Relaxed structures from a DFT study of Zr in place of Nb at the 180° domain wall on (11-20) in R3c LiNbO3

They can include metastable forms and reference structures, such as a clean host or a free molecule. Learned potentials proposed many of the starting structures, and made any amorphous part.

The defect with the wall at one place (Li44Nb43O132Zr, charge -1), relaxed in r2SCAN+rVV10:
220
Lattice="9.2254 2.9541 0 -9.2254 5.9081 0 4.6119 1.4767 28.1051" pbc="T T T"
O -1.587 2.264 0.304
O 3.036 4.903 0.35
O -6.201 5.217 0.305
O -1.588 7.852 0.334
O 3.131 2.05 0.625
O -1.483 5.004 0.626
Nb 4.086 3.54 1.244
Nb -0.545 6.512 1.231
Nb -2.823 3.512 1.305
Li 0.169 3.578 1.335
Li 7.035 3.575 1.285
Nb -7.434 6.468 1.307
Li -4.437 6.525 1.332
Li 2.413 6.534 1.298
O 5.452 4.99 1.971
O 0.836 7.945 1.966
O 5.434 2.274 2.213
O 0.821 5.232 2.213
O 0.866 1.936 2.271
O -3.747 4.89 2.272
O -1.436 3.401 2.827
O -6.049 6.353 2.828
O 3.163 3.758 2.926
O -1.451 6.712 2.924
O 7.768 3.514 3.156
O 3.156 6.468 3.159
Nb -0.54 2.037 3.828
Li 2.47 2.079 3.811
Nb -5.148 4.99 3.827
Li -2.139 5.031 3.809
Nb 1.756 4.992 3.83
Li 4.742 4.986 3.847
Nb -2.85 7.946 3.838
Li 0.132 7.936 3.844
O 0.858 3.496 4.51
O -3.755 6.452 4.511
O 0.859 0.779 4.737
O -3.754 3.735 4.739
O 5.501 3.401 4.83
O 0.889 6.356 4.831
O 3.195 4.879 5.384
O -1.418 7.833 5.382
O -1.449 2.256 5.472
O -6.062 5.211 5.473
O 3.164 2.021 5.701
O -1.448 4.975 5.702
Nb -2.85 3.523 6.396
Nb 4.066 3.519 6.373
Li 7.045 3.512 6.365
Li 0.157 3.555 6.401
Nb -7.457 6.472 6.388
Li -4.455 6.508 6.407
Nb -0.543 6.47 6.374
Li 2.435 6.464 6.365
O 5.461 4.99 7.054
O 0.848 7.946 7.054
O 5.468 2.279 7.287
O 0.855 5.233 7.288
O 0.867 1.925 7.383
O -3.748 4.878 7.386
O -1.444 3.414 7.937
O -6.057 6.371 7.938
O 3.128 3.751 8.002
O -1.483 6.706 8
O 7.753 3.513 8.241
O 3.139 6.47 8.245
Nb -0.521 2.032 8.91
Li 2.478 2.09 8.883
Nb -5.148 4.993 8.927
Li -2.144 5.047 8.877
Li 4.731 5.06 8.918
Li 0.119 8.012 8.919
Nb 6.387 2.064 8.965
Nb 1.776 5.015 8.968
O 0.818 3.531 9.589
O -3.793 6.483 9.585
O 5.34 3.423 9.867
O 9.935 3.749 9.906
O 0.73 6.378 9.868
O 5.321 6.701 9.906
O 3.063 4.867 10.496
O 7.65 5.18 10.535
O -1.552 7.819 10.496
O 3.03 8.145 10.542
O 2.946 2.128 10.828
O -1.659 5.075 10.818
Nb 1.991 0.652 11.485
Li 1.286 3.545 11.547
Nb -2.605 3.587 11.461
Nb 4.304 3.602 11.511
Li 8.269 3.552 11.508
Li -3.311 6.504 11.533
Li 3.653 6.505 11.5
Nb -0.309 6.554 11.508
O 5.25 5.088 12.161
O 0.634 8.04 12.163
O 0.634 1.884 12.42
O -3.969 4.851 12.397
O 5.227 2.232 12.459
O 0.613 5.188 12.466
O 2.915 3.722 13.025
O -1.699 6.671 13.021
O -1.683 3.375 13.116
O -6.304 6.323 13.13
O 7.542 3.608 13.362
O 2.933 6.57 13.361
Li 3.625 2.084 14.028
Li -0.98 5.041 14.016
Nb 2.029 5.079 14.042
Nb -2.589 8.028 14.039
Li 1.354 8.034 14.042
Nb 4.347 8.007 14.049
Li 5.971 5.072 14.057
Nb 8.926 5.07 14.087
O 0.622 3.628 14.703
O -3.992 6.574 14.697
O 5.231 3.38 14.929
O 0.635 6.353 14.932
O 9.827 3.717 15.038
O 5.228 6.655 14.996
O 7.515 5.195 15.584
O 2.92 8.14 15.602
O 2.925 4.858 15.673
O -1.69 7.808 15.674
O 2.922 2.144 15.918
O -1.649 5.097 15.905
Li 1.346 3.568 16.595
Nb 4.361 3.567 16.604
Li 8.216 3.585 16.612
Li -3.265 6.526 16.583
Nb -0.252 6.524 16.598
Li 3.661 6.525 16.583
Nb 6.643 6.585 16.627
Nb 2.043 9.489 16.593
O 5.237 5.084 17.252
O 0.617 8.049 17.258
O 5.272 7.797 17.397
O 9.834 4.858 17.492
O 5.253 2.24 17.569
O 0.619 5.183 17.575
O 2.933 3.698 18.158
O -1.664 6.671 18.163
O 2.892 9.336 18.249
O 7.547 6.341 18.251
O 7.527 3.639 18.527
O 2.889 6.54 18.464
Nb 8.96 5.01 19.149
Li 3.665 2.1 19.18
Li -0.928 5.032 19.167
Nb 2.046 5.024 19.162
Li 5.969 5.022 19.151
Nb -2.576 7.956 19.196
Li 1.314 7.987 19.157
Zr 4.328 7.998 19.16
O 0.613 3.61 19.802
O -3.949 6.675 19.857
O 5.241 3.418 20.079
O 0.62 6.324 20.073
O 9.869 3.705 20.155
O 5.279 6.578 20.23
O 2.927 4.85 20.817
O 7.596 5.179 20.768
O -1.639 7.831 20.82
O 2.906 8.117 20.79
O 2.926 2.14 21.069
O -1.674 5.094 21.069
Li 1.345 3.563 21.713
Nb 4.364 3.583 21.724
Li 8.292 3.567 21.737
Li -3.266 6.531 21.73
Nb -0.253 6.531 21.728
Li 3.667 6.507 21.734
Nb 6.642 6.516 21.662
Nb 2.053 9.479 21.732
O 5.237 5.077 22.436
O 0.621 8.05 22.408
O 9.843 4.853 22.646
O 5.224 2.224 22.716
O 0.616 5.181 22.715
O 5.241 7.818 22.659
O 2.913 3.721 23.286
O -1.697 6.672 23.279
O 7.529 6.32 23.4
O 2.931 9.304 23.401
O 7.546 3.61 23.617
O 2.928 6.578 23.618
Li 3.656 2.13 24.276
Li -0.98 5.072 24.266
Nb 2.037 5.065 24.273
Li 5.933 5.053 24.296
Nb 8.914 5.114 24.257
Nb -2.58 8.017 24.271
Li 1.302 8.001 24.298
Nb 4.338 8.03 24.279
O 0.631 3.616 24.955
O -3.981 6.564 24.961
O 5.234 3.364 25.192
O 0.617 6.319 25.19
O 9.822 3.732 25.3
O 5.219 6.673 25.305
O 2.96 4.846 25.911
O 7.532 5.181 25.867
O -1.656 7.794 25.909
O 2.916 8.139 25.857
O 12.169 5.093 26.154
O 7.554 8.039 26.158
Li 1.359 3.543 26.817
Li 8.224 3.545 26.773
Nb 11.2 3.604 26.773
Li -3.256 6.494 26.819
Li 3.613 6.502 26.782
Nb 6.611 6.549 26.813
Nb 4.319 3.579 26.861
Nb -0.296 6.532 26.859
O 5.26 5.073 27.498
O 0.645 8.025 27.493
O 5.355 2.223 27.777
O 9.982 4.87 27.826
O 0.742 5.176 27.778
O 5.368 7.819 27.824

The defect with the wall at one place (Li44Nb43O132Zr, charge -1), relaxed in r2SCAN+rVV10:
220
Lattice="9.2254 2.9541 0 -9.2254 5.9081 0 4.6119 1.4767 28.1051" pbc="T T T"
O -1.562 2.247 0.279
O 3.066 4.894 0.324
O -6.175 5.206 0.278
O -1.546 7.848 0.324
O 3.158 2.043 0.604
O -1.451 4.998 0.611
Nb 4.099 3.536 1.243
Nb -0.51 6.49 1.245
Nb -2.781 3.51 1.333
Li 0.194 3.57 1.332
Li 7.06 3.571 1.286
Nb -7.417 6.475 1.293
Li -4.418 6.521 1.323
Li 2.451 6.53 1.286
O 0.865 7.939 1.946
O 5.476 4.976 1.95
O 0.886 1.935 2.237
O 5.46 2.271 2.192
O -3.722 4.885 2.247
O 0.85 5.23 2.194
O -1.403 3.383 2.805
O -6.025 6.35 2.799
O 3.184 3.752 2.91
O -1.425 6.705 2.913
O 7.788 3.499 3.149
O 3.174 6.46 3.143
Nb -0.496 2.001 3.85
Li 2.484 2.062 3.811
Nb 6.381 2.051 3.831
Nb -5.144 4.992 3.827
Li -2.111 5.023 3.807
Nb 1.772 5.006 3.834
Li 4.761 4.986 3.829
Li 0.173 7.951 3.837
O 0.872 3.507 4.488
O -3.736 6.447 4.486
O 0.891 0.797 4.704
O -3.738 3.722 4.705
O 5.506 3.396 4.817
O 0.89 6.352 4.825
O 3.195 4.892 5.386
O -6.048 5.206 5.445
O -1.423 7.844 5.388
O -1.426 2.264 5.459
O 3.181 2.039 5.668
O -1.428 4.975 5.697
Nb 1.777 0.6 6.446
Nb -2.86 3.545 6.375
Li 0.127 3.55 6.37
Nb 4.054 3.533 6.38
Li 7.074 3.552 6.392
Li -4.473 6.518 6.371
Nb -0.555 6.493 6.377
Li 2.459 6.492 6.374
O 5.491 4.977 7.036
O 0.866 7.931 7.036
O 0.824 1.938 7.337
O 5.493 2.268 7.287
O -3.713 4.908 7.315
O 0.832 5.195 7.285
O -1.449 3.412 7.948
O -6.086 6.446 7.875
O 3.177 3.699 8.025
O -1.428 6.701 8.031
O 3.142 6.351 8.246
O 7.806 3.508 8.302
Nb 6.372 2.092 8.943
Zr -5.135 5.025 8.947
Li -2.12 5.037 8.948
Li 4.754 5.015 8.926
Nb 1.769 5.07 8.91
Li 0.121 7.992 8.939
Nb -0.541 2.106 8.957
Li 2.449 2.095 8.953
O 0.892 3.48 9.578
O -3.697 6.487 9.641
O 5.486 3.42 9.947
O 10.097 3.732 9.853
O 0.858 6.356 9.942
O 5.527 6.644 9.856
O 3.166 4.877 10.534
O -1.425 7.841 10.527
O 7.808 5.213 10.612
O 3.145 8.182 10.708
O -1.425 4.977 10.846
O 3.181 2.033 10.852
Li 0.202 3.534 11.493
Nb 4.057 3.549 11.501
Li 7.071 3.547 11.507
Li -4.468 6.502 11.524
Nb -0.555 6.5 11.508
Li 2.458 6.498 11.521
Nb 6.375 6.49 11.513
Nb 1.774 9.395 11.479
O 5.494 4.974 12.187
O 0.84 7.93 12.2
O 5.492 2.26 12.431
O 0.883 5.221 12.429
O 0.902 1.924 12.52
O -3.728 4.887 12.502
O -1.41 3.4 13.065
O -6.035 6.371 13.108
O 3.185 3.739 13.175
O -1.444 6.674 13.171
O 7.794 3.491 13.4
O 3.185 6.453 13.406
Li 2.446 2.046 14.044
Nb 8.716 5 14.017
Li -2.164 4.99 14.061
Nb 1.78 4.998 14.066
Li 4.793 5.035 14.077
Nb -2.837 7.947 14.063
Li 0.172 7.984 14.09
Nb 4.071 7.972 14.056
O 0.873 3.512 14.741
O -3.743 6.458 14.744
O 10.099 3.744 14.988
O 5.496 6.704 14.973
O 5.502 3.397 15.079
O 0.891 6.356 15.082
O 3.189 4.887 15.644
O -1.422 7.838 15.637
O 7.782 5.234 15.683
O 3.159 8.175 15.706
O 3.166 2.03 15.941
O -1.443 4.987 15.939
Nb 4.112 3.515 16.592
Nb 11.022 3.53 16.644
Li 0.147 3.566 16.594
Li 7.131 3.571 16.556
Li -4.463 6.521 16.604
Nb -0.5 6.471 16.596
Li 2.502 6.52 16.57
Nb 6.425 6.466 16.62
O 5.469 4.992 17.275
O 0.848 7.953 17.286
O 5.353 2.253 17.606
O 9.991 4.894 17.567
O 0.743 5.209 17.605
O 5.385 7.836 17.561
O 3.075 3.696 18.236
O 7.706 6.326 18.196
O -1.54 6.649 18.235
O 3.095 9.281 18.196
O 7.597 3.588 18.515
O 2.983 6.544 18.517
Nb 2.029 5.054 19.14
Nb -2.585 8.011 19.138
Li 3.685 2.059 19.187
Li -0.928 5.015 19.186
Li 5.938 5.028 19.221
Nb 8.938 5.085 19.192
Li 1.335 7.978 19.227
Nb 4.339 8.032 19.175
O 0.663 3.606 19.861
O -3.948 6.556 19.857
O 5.287 3.367 20.102
O 0.673 6.32 20.102
O 9.86 3.705 20.165
O 5.248 6.656 20.164
O 7.549 5.194 20.72
O 2.938 8.149 20.717
O 2.948 4.84 20.816
O -1.664 7.794 20.816
O 2.955 2.128 21.049
O -1.658 5.081 21.05
Li 1.371 3.604 21.738
Nb 4.351 3.598 21.732
Li 8.259 3.563 21.703
Li 3.645 6.519 21.696
Li -3.246 6.561 21.738
Nb -0.265 6.554 21.73
Nb 6.649 6.554 21.716
Nb 2.041 9.503 21.709
O 5.253 5.098 22.402
O 0.639 8.051 22.4
O 9.865 4.861 22.631
O 5.252 7.816 22.629
O 5.222 2.238 22.719
O 0.61 5.193 22.72
O 2.917 3.716 23.273
O -1.696 6.67 23.273
O 7.559 6.34 23.365
O 2.945 9.292 23.364
O 7.559 3.621 23.594
O 2.946 6.574 23.592
Li 3.676 2.131 24.257
Li 5.948 5.037 24.292
Li -0.94 5.089 24.26
Nb 2.043 5.079 24.267
Nb 8.957 5.079 24.276
Nb -2.564 8.032 24.275
Li 1.331 7.993 24.293
Nb 4.341 8.034 24.276
O 0.651 3.603 24.947
O -3.963 6.558 24.944
O 5.255 3.359 25.177
O 0.644 6.313 25.179
O 9.855 3.717 25.276
O 5.243 6.672 25.273
O 7.553 5.181 25.832
O 2.941 8.135 25.831
O 2.985 4.843 25.89
O -1.628 7.793 25.89
O 12.192 5.082 26.133
O 7.584 8.035 26.137
Li 1.384 3.542 26.819
Li 8.25 3.538 26.768
Nb 11.242 3.605 26.798
Li -3.218 6.491 26.806
Li 3.632 6.5 26.772
Nb 6.629 6.558 26.797
Nb 4.335 3.576 26.86
Nb -0.26 6.512 26.874
O 5.288 5.067 27.477
O 0.677 8.021 27.477
O 5.383 2.214 27.755
O 10.008 4.853 27.8
O 0.782 5.173 27.77
O 5.395 7.807 27.797

The defect with the wall at one place (Li44Nb43O132Zr, charge -1), relaxed in r2SCAN+rVV10:
220
Lattice="9.2254 2.9541 0 -9.2254 5.9081 0 4.6119 1.4767 28.1051" pbc="T T T"
O -1.582 2.251 0.288
O 3.046 4.89 0.332
O -6.195 5.205 0.289
O -1.566 7.845 0.333
O 3.143 2.041 0.617
O -1.468 4.995 0.616
Nb 4.089 3.532 1.245
Nb -0.523 6.486 1.246
Nb -2.811 3.511 1.313
Li 0.185 3.567 1.333
Li 7.045 3.569 1.292
Nb -7.423 6.463 1.309
Li -4.426 6.522 1.335
Li 2.434 6.522 1.292
O 5.46 4.982 1.958
O 0.847 7.937 1.959
O 5.451 2.272 2.203
O 0.837 5.225 2.202
O 0.877 1.931 2.258
O -3.734 4.885 2.257
O -1.422 3.388 2.814
O -6.036 6.343 2.813
O 3.169 3.745 2.916
O -1.443 6.699 2.915
O 7.783 3.503 3.149
O 3.169 6.456 3.148
Nb -0.523 2.022 3.832
Li 2.479 2.061 3.814
Nb -5.144 4.978 3.837
Li -2.135 5.019 3.81
Nb 1.769 4.991 3.838
Li 4.754 4.987 3.841
Nb -2.843 7.946 3.839
Li 0.146 7.942 3.846
O 0.863 3.496 4.503
O -3.749 6.449 4.499
O 0.873 0.782 4.727
O -3.738 3.733 4.723
O 5.505 3.4 4.817
O 0.894 6.354 4.818
O 3.2 4.875 5.373
O -1.412 7.827 5.373
O -1.446 2.246 5.461
O -6.056 5.2 5.459
O 3.175 2.016 5.694
O -1.438 4.97 5.69
Nb 1.764 0.581 6.412
Nb -2.836 3.519 6.392
Li 0.159 3.545 6.418
Nb 4.073 3.512 6.372
Li 7.065 3.509 6.369
Li -4.461 6.509 6.399
Nb -0.537 6.463 6.373
Li 2.437 6.469 6.364
O 5.464 4.989 7.041
O 0.851 7.941 7.042
O 5.475 2.28 7.275
O 0.861 5.233 7.279
O 0.868 1.922 7.376
O -3.744 4.883 7.359
O -1.44 3.409 7.921
O -6.051 6.36 7.924
O 3.131 3.746 7.993
O -1.479 6.7 7.994
O 7.76 3.506 8.244
O 3.146 6.463 8.234
Li 2.457 2.081 8.881
Nb -5.118 4.973 8.913
Li -2.128 5.03 8.88
Li 4.752 5.053 8.912
Li 0.134 8.027 8.904
Nb -0.555 2.04 8.97
Nb 6.398 2.065 8.957
Nb 1.786 5.016 8.965
O 0.816 3.532 9.576
O -3.786 6.482 9.569
O 5.343 3.418 9.86
O 9.948 3.756 9.893
O 0.745 6.388 9.86
O 5.351 6.695 9.859
O 3.057 4.86 10.491
O 7.634 5.174 10.539
O -1.562 7.807 10.505
O 3.051 8.132 10.535
O 2.955 2.123 10.82
O -1.615 5.069 10.801
Li 1.305 3.545 11.529
Li 8.219 3.537 11.54
Nb 4.32 3.59 11.509
Nb -2.638 3.657 11.511
Nb -7.21 6.537 11.463
Li -3.288 6.535 11.512
Nb -0.295 6.545 11.498
Li 3.635 6.48 11.497
O 5.244 5.091 12.151
O 0.638 8.043 12.151
O -3.925 4.858 12.319
O 0.631 1.889 12.398
O 5.253 2.244 12.457
O 0.618 5.183 12.466
O 2.925 3.708 13.032
O -1.67 6.679 13.038
O -1.682 3.368 13.136
O -6.346 6.373 13.136
O 2.9 6.535 13.348
O 7.533 3.629 13.415
Li -0.95 5.023 14.044
Nb 2.022 5.045 14.047
Li 5.975 5.048 14.045
Nb 8.944 5.027 14.038
Li 1.313 8.022 14.044
Li 3.636 2.094 14.054
Nb -2.598 7.974 14.085
Zr 4.302 8.014 14.076
O 0.607 3.616 14.694
O -3.958 6.683 14.754
O 5.245 3.428 14.962
O 0.623 6.336 14.956
O 9.853 3.716 15.052
O 5.27 6.59 15.122
O 2.914 4.844 15.697
O 7.583 5.177 15.653
O -1.651 7.827 15.705
O 2.888 8.111 15.682
O 2.928 2.141 15.954
O -1.671 5.099 15.953
Li 1.337 3.574 16.594
Nb 4.36 3.586 16.609
Li 8.28 3.571 16.616
Li -3.271 6.54 16.616
Nb -0.256 6.536 16.614
Li 3.662 6.502 16.622
Nb 6.645 6.522 16.556
Nb 2.043 9.489 16.62
O 5.222 5.085 17.318
O 0.606 8.056 17.296
O 9.844 4.866 17.527
O 5.242 7.833 17.54
O 5.224 2.236 17.604
O 0.617 5.192 17.602
O 2.914 3.718 18.181
O -1.695 6.669 18.175
O 7.514 6.315 18.281
O 2.915 9.3 18.284
O 7.54 3.612 18.509
O 2.923 6.58 18.512
Li 3.641 2.104 19.166
Li -0.998 5.041 19.154
Nb 2.04 5.055 19.163
Li 5.951 5.077 19.167
Nb 8.936 5.087 19.152
Nb -2.575 8.008 19.162
Li 1.322 8.026 19.179
Nb 4.348 8.017 19.164
O 0.607 3.636 19.837
O -4.005 6.583 19.843
O 5.224 3.393 20.076
O 0.609 6.349 20.075
O 9.818 3.738 20.176
O 5.213 6.677 20.178
O 2.904 8.151 20.745
O 2.918 4.869 20.819
O 7.52 5.193 20.755
O -1.697 7.818 20.817
O 2.912 2.151 21.059
O -1.702 5.098 21.06
Li 1.336 3.582 21.73
Nb 4.34 3.585 21.723
Li 8.259 3.58 21.709
Li -3.277 6.535 21.731
Nb -0.275 6.538 21.721
Li 3.641 6.537 21.717
Nb 6.644 6.533 21.724
Nb 2.023 9.493 21.708
O 5.221 5.101 22.4
O 0.605 8.055 22.395
O 9.833 4.869 22.646
O 5.219 7.819 22.642
O 5.21 2.237 22.71
O 0.597 5.19 22.711
O 2.9 3.723 23.275
O -1.714 6.677 23.275
O 7.532 6.35 23.388
O 2.916 9.3 23.377
O 7.532 3.627 23.606
O 2.918 6.58 23.606
Li 3.646 2.132 24.264
Li 5.918 5.04 24.294
Li -0.963 5.09 24.267
Nb 2.029 5.073 24.273
Nb 8.937 5.081 24.282
Nb -2.583 8.028 24.274
Li 1.308 7.996 24.286
Nb 4.32 8.039 24.277
O -3.986 6.566 24.949
O 0.629 3.611 24.953
O 5.229 3.361 25.181
O 0.616 6.316 25.18
O 9.832 3.719 25.288
O 5.218 6.677 25.287
O 7.53 5.179 25.847
O 2.917 8.133 25.846
O 2.963 4.843 25.898
O -1.65 7.796 25.898
O 12.172 5.082 26.145
O 7.56 8.038 26.145
Li 1.366 3.538 26.817
Li 8.23 3.542 26.776
Nb 11.225 3.599 26.803
Li -3.247 6.493 26.814
Li 3.618 6.497 26.773
Nb 6.611 6.555 26.801
Nb 4.323 3.57 26.865
Nb -0.287 6.523 26.864
O 5.266 5.067 27.484
O 0.653 8.021 27.486
O 5.367 2.219 27.77
O 9.989 4.856 27.81
O 0.755 5.173 27.77
O 5.377 7.811 27.81

The defect with the wall at one place (Li44Nb43O132Zr, charge -1), relaxed in r2SCAN+rVV10:
220
Lattice="9.2254 2.9541 0 -9.2254 5.9081 0 4.6119 1.4767 28.1051" pbc="T T T"
O -1.583 2.253 0.288
O 3.039 4.893 0.335
O -6.195 5.207 0.288
O -1.572 7.847 0.337
O 3.145 2.044 0.619
O -1.468 4.999 0.618
Nb 4.083 3.544 1.24
Nb -0.527 6.495 1.242
Nb -2.807 3.511 1.312
Li 0.185 3.57 1.333
Li 7.042 3.572 1.292
Nb -7.418 6.464 1.314
Li -4.429 6.525 1.334
Li 2.431 6.525 1.292
O 5.463 4.982 1.959
O 0.851 7.936 1.96
O 5.448 2.272 2.208
O 0.835 5.225 2.208
O 0.883 1.934 2.253
O -3.73 4.888 2.253
O -1.417 3.386 2.812
O -6.029 6.339 2.813
O 3.18 3.748 2.925
O -1.433 6.702 2.925
O 7.785 3.497 3.152
O 3.173 6.45 3.153
Nb -0.518 2.021 3.83
Li 2.497 2.065 3.817
Nb -5.13 4.973 3.833
Li -2.117 5.019 3.819
Nb 1.769 4.991 3.833
Li 4.768 4.98 3.843
Nb -2.844 7.945 3.831
Li 0.154 7.932 3.843
O 0.876 3.488 4.5
O -3.736 6.443 4.499
O 0.886 0.768 4.717
O -3.724 3.724 4.721
O 5.512 3.39 4.832
O 0.9 6.344 4.833
O 3.201 4.873 5.396
O -1.411 7.828 5.396
O -1.429 2.241 5.452
O -6.04 5.196 5.454
O 3.197 2.014 5.703
O -1.416 4.97 5.704
Nb 1.774 0.581 6.396
Nb -2.832 3.531 6.401
Li 0.151 3.537 6.403
Nb 4.077 3.526 6.382
Li 7.072 3.527 6.374
Li -4.46 6.492 6.398
Nb -0.537 6.482 6.385
Li 2.456 6.483 6.374
O 5.491 4.973 7.047
O 0.88 7.928 7.048
O 0.896 1.929 7.344
O 5.497 2.258 7.293
O -3.72 4.882 7.347
O 0.884 5.213 7.295
O -1.405 3.38 7.908
O -6.019 6.336 7.912
O 3.177 3.716 8.031
O -1.434 6.669 8.033
O 7.799 3.479 8.252
O 3.184 6.441 8.253
Li 2.457 2.014 8.931
Nb 6.392 2.047 8.945
Nb -5.144 4.979 8.943
Li -2.148 4.97 8.925
Nb 1.779 4.991 8.944
Nb -0.534 2.019 8.956
Li 4.801 5.037 8.952
Li 0.195 7.995 8.956
O 0.849 3.515 9.597
O -3.759 6.466 9.59
O 10.105 3.778 9.815
O 5.492 6.711 9.805
O 5.487 3.403 9.931
O 0.883 6.355 9.941
O 3.175 4.89 10.498
O 7.746 5.213 10.546
O -1.441 7.84 10.503
O 3.129 8.175 10.546
O 3.166 2.041 10.791
O -1.438 4.981 10.787
Li 2.463 6.511 11.441
Nb 4.109 3.522 11.47
Li 0.109 3.583 11.472
Li 7.083 3.561 11.489
Nb 11.026 3.552 11.545
Nb -0.506 6.466 11.463
Nb 6.387 6.528 11.534
Li -4.461 6.57 11.457
O 5.424 5.025 12.136
O 0.831 7.96 12.127
O -3.826 4.948 12.342
O 0.709 1.945 12.405
O 5.368 2.296 12.454
O 0.709 5.208 12.471
O -6.194 6.407 13.039
O -1.558 3.381 13.055
O 3.055 3.683 13.105
O -1.536 6.668 13.108
O 7.55 3.621 13.437
O 2.903 6.514 13.373
Nb 1.99 5.006 14.028
Nb 8.897 5.017 14.049
Li 3.664 2.062 14.09
Li -0.934 4.993 14.069
Li 5.951 4.991 14.077
Nb -2.634 7.942 14.059
Li 1.269 7.946 14.094
Zr 4.282 7.976 14.062
O 0.622 3.598 14.704
O -3.941 6.654 14.75
O 5.272 3.401 14.997
O 9.87 3.704 15.029
O 0.646 6.307 14.993
O 5.289 6.565 15.101
O 7.594 5.186 15.638
O 2.912 4.824 15.709
O -1.654 7.809 15.711
O 2.889 8.117 15.66
O 2.941 2.129 15.954
O -1.668 5.087 15.956
Li 1.331 3.595 16.597
Nb 4.345 3.603 16.614
Li 8.256 3.554 16.61
Li 3.625 6.489 16.616
Nb 6.632 6.533 16.562
Li -3.274 6.562 16.618
Nb -0.274 6.553 16.617
Nb 2.036 9.493 16.61
O 5.221 5.092 17.325
O 0.605 8.063 17.298
O 9.844 4.867 17.52
O 5.241 7.831 17.528
O 5.208 2.242 17.623
O 0.599 5.199 17.624
O 2.903 3.712 18.192
O -1.709 6.664 18.185
O 7.513 6.308 18.276
O 2.912 9.291 18.275
O 7.538 3.61 18.51
O 2.921 6.577 18.51
Li -0.993 5.041 19.148
Nb 8.935 5.085 19.148
Li 3.638 2.1 19.158
Nb 2.027 5.057 19.159
Li 5.951 5.076 19.17
Nb -2.587 8.01 19.159
Li 1.321 8.027 19.174
Nb 4.342 8.017 19.159
O 0.598 3.631 19.842
O -4.014 6.579 19.846
O 5.222 3.398 20.083
O 0.607 6.356 20.081
O 9.817 3.736 20.174
O 5.211 6.679 20.175
O 2.902 8.151 20.743
O 2.906 4.867 20.822
O 7.517 5.193 20.753
O -1.709 7.816 20.821
O 2.91 2.148 21.059
O -1.704 5.097 21.06
Li 1.33 3.59 21.729
Nb 4.331 3.591 21.722
Li 8.25 3.578 21.707
Li -3.282 6.543 21.73
Nb -0.282 6.543 21.721
Li 3.632 6.534 21.714
Nb 6.64 6.534 21.72
Nb 2.019 9.492 21.705
O 5.214 5.107 22.4
O 0.599 8.06 22.397
O 9.831 4.872 22.646
O 5.217 7.822 22.643
O 5.203 2.243 22.714
O 0.59 5.195 22.714
O 2.892 3.724 23.277
O -1.722 6.678 23.278
O 7.527 6.35 23.388
O 2.911 9.299 23.378
O 7.53 3.63 23.607
O 2.916 6.582 23.607
Li 3.643 2.136 24.262
Li 5.911 5.043 24.29
Li -0.966 5.092 24.265
Nb 2.025 5.075 24.274
Nb 8.933 5.086 24.278
Nb -2.587 8.031 24.273
Li 1.301 7.998 24.284
Nb 4.314 8.045 24.273
O 0.624 3.614 24.954
O -3.991 6.569 24.951
O 5.226 3.366 25.182
O 0.613 6.32 25.181
O 9.829 3.724 25.29
O 5.215 6.681 25.289
O 2.916 8.136 25.85
O 2.959 4.843 25.898
O 7.528 5.181 25.851
O -1.654 7.797 25.898
O 12.171 5.084 26.147
O 7.558 8.039 26.146
Li 1.368 3.543 26.816
Li 8.223 3.542 26.775
Nb 11.219 3.602 26.798
Li -3.246 6.498 26.814
Li 3.611 6.496 26.772
Nb 6.603 6.557 26.793
Nb 4.325 3.569 26.867
Nb -0.288 6.525 26.866
O 5.263 5.07 27.486
O 0.651 8.024 27.487
O 5.369 2.221 27.772
O 9.99 4.86 27.816
O 0.755 5.175 27.771
O 5.377 7.815 27.816
